Relaxed surfaces of CuGeAsSe (R3m)

Miller indices refer to the conventional cell with roughly a = 4.0 Å, c = 19.5 Å. A slab's termination, or an adsorbate's site, needn't be the most stable one. Unless it was free, the lattice is the bulk crystal's, which may come from another functional.

A (0001) slab (2 As, 2 Cu, 2 Ge and 2 Se atoms), relaxed in RPBE with the first 4 atoms held:
8
Lattice="4.0522 0 0 -2.0261 3.5093 0 0 0 24.8583" pbc="T T F"
Ge 2.026 1.17 10.159
As 0 2.34 11.215
Cu 0 2.34 13.643
Se 0 0 14.299
Cu 0 0 7.576
Se 2.026 1.17 7.658
Ge 0 0 16.749
As 2.026 1.17 17.809

A (0001) slab with O added as an adsorbate (6 As, 6 Cu, 6 Ge, 1 O and 6 Se atoms), relaxed in RPBE with the first 18 atoms held:
25
Lattice="0 7.0187 0 -6.0784 3.5093 0 0 0 24.8583" pbc="T T F"
Cu 0 0 6.326
Cu -2.026 3.509 6.326
Cu -4.052 7.019 6.326
Se -2.026 1.17 6.408
Se -4.052 4.679 6.408
Se 0 4.679 6.408
Ge -2.026 1.17 8.909
Ge -4.052 4.679 8.909
Ge 0 4.679 8.909
As -4.052 2.34 9.965
As 0 2.34 9.965
As -2.026 5.849 9.965
Cu -4.052 2.34 12.393
Cu 0 2.34 12.393
Cu -2.026 5.849 12.393
Se 0 0 13.049
Se -2.026 3.509 13.049
Se -4.052 7.019 13.049
Ge -5.769 3.331 15.512
Ge -2.031 3.567 15.473
Ge -4.104 6.994 15.473
As -3.927 4.725 16.564
As -6.055 8.058 16.564
O -0.925 0.534 16.679
As -2.47 1.426 16.804

A (0001) slab with O added as an adsorbate (6 As, 6 Cu, 6 Ge, 1 O and 6 Se atoms), relaxed in RPBE with the first 18 atoms held:
25
Lattice="0 7.0187 0 -6.0784 3.5093 0 0 0 24.8583" pbc="T T F"
Cu 0 0 6.326
Cu -2.026 3.509 6.326
Cu -4.052 7.019 6.326
Se -2.026 1.17 6.408
Se -4.052 4.679 6.408
Se 0 4.679 6.408
Ge -2.026 1.17 8.909
Ge -4.052 4.679 8.909
Ge 0 4.679 8.909
As -4.052 2.34 9.965
As 0 2.34 9.965
As -2.026 5.849 9.965
Cu -4.052 2.34 12.393
Cu 0 2.34 12.393
Cu -2.026 5.849 12.393
Se 0 0 13.049
Se -2.026 3.509 13.049
Se -4.052 7.019 13.049
Ge -5.988 3.457 15.502
Ge -2.035 3.632 15.501
Ge -4.163 6.965 15.501
As -2.038 1.177 16.386
As -4.06 4.684 16.605
As -0.008 4.684 16.605
O -2.035 1.175 18.051

A (0001) slab (6 As, 6 Cu, 6 Ge and 6 Se atoms), relaxed in RPBE with the first 18 atoms held:
24
Lattice="0 7.0187 0 -6.0784 3.5093 0 0 0 24.8583" pbc="T T F"
Cu 0 0 6.326
Cu -2.026 3.509 6.326
Cu -4.052 7.019 6.326
Se -2.026 1.17 6.408
Se -4.052 4.679 6.408
Se 0 4.679 6.408
Ge -2.026 1.17 8.909
Ge -4.052 4.679 8.909
Ge 0 4.679 8.909
As -4.052 2.34 9.965
As 0 2.34 9.965
As -2.026 5.849 9.965
Cu -4.052 2.34 12.393
Cu 0 2.34 12.393
Cu -2.026 5.849 12.393
Se 0 0 13.049
Se -2.026 3.509 13.049
Se -4.052 7.019 13.049
Ge -0.001 0 15.501
Ge -2.026 3.507 15.501
Ge -4.05 7.019 15.501
As -2.026 1.169 16.556
As -4.051 4.679 16.551
As -6.078 8.187 16.551
